Triclinic Li2Sr2BrCl5 from first principles

Li2Sr2BrCl5 was derived from LiCaCl3 (R3c; itself a constructed crystal) by replacing 16.7% of the Cl by Br in an ordered pattern, then replacing Ca by Sr.

We optimised the atoms and lattice with plane-wave HSE06 in our DFT code. For comparison we relaxed it with r2SCAN (our DFT code), the machine-learned potential MACE-MPA-0 and r2SCAN+rVV10 (our DFT code).

Computing times, on virtual CPUs of a shared AMD EPYC server
Method | k-points | One run
HSE06 (our DFT code) | 3×3×3 | 1.7 min on 1 CPU
r2SCAN (our DFT code) | 5×5×5 | 2.2 min on 1 CPU
r2SCAN+rVV10 (our DFT code) | 5×5×5 | 67 s on 1 CPU
MACE-MPA-0 | n/a | under 1 s on 1 CPU
One run is the wall time to compute the 10-atom cell from scratch, at fixed geometry with those k-points, plus any analysis of its bands, orbitals and charges, which differs between methods. Semilocal runs correct the energies, forces and stresses of HSE06 (our DFT code) for a coarse k-mesh, and a single run's time leaves them out.

The formation energy's elemental references include the Br2 molecule. The HSE06 k-mesh is coarse, which can put its gap about 0.05 eV off.

Triclinic, P1 (No. 1), with a = 6.986 Å, b = 7.017 Å, c = 7.367 Å, α = 62.8°, β = 89.6°, γ = 60.3°
Li (0.013, 0.016, 0.984), (0.475, 0.040, 0.461)
Br (0.646, 0.088, 0.784)
Cl (0.278, 0.839, 0.803), (0.893, 0.458, 0.806), (0.139, 0.473, 0.297), (0.769, 0.082, 0.292), (0.376, 0.850, 0.296)
Sr (0.190, 0.604, 0.610), (0.704, 0.581, 0.119)

Sr has 1 Br at 3.05 to 3.08 and 5 Cl at 2.86 to 2.93 Å; Li has 1 Br at 2.66 to 2.90 and 5 Cl at 2.40 to 3.23 Å.

Property | HSE06 | r2SCAN | MACE-MPA-0 | r2SCAN+rVV10
Band gap (eV) | 6.25 | 5.66 | n/a | 5.52
Formation energy (eV/atom) | −2.299 | −2.448 | −2.254 | −2.509
Volume per atom (Å³) | 26.74 | 25.78 | 27.28 | 24.67
Bulk modulus (GPa) | n/a | n/a | 7 | n/a
Harmonic-mean electron mass (m_e) | n/a | 0.424 | n/a | 0.425
Shear modulus (GPa) | n/a | n/a | 7 | n/a

BEEF-vdW in the program VASP has no result, as its relaxation didn't settle in 14 steps.

At 0 K, HSE06 finds no imaginary vibration at the zone centre.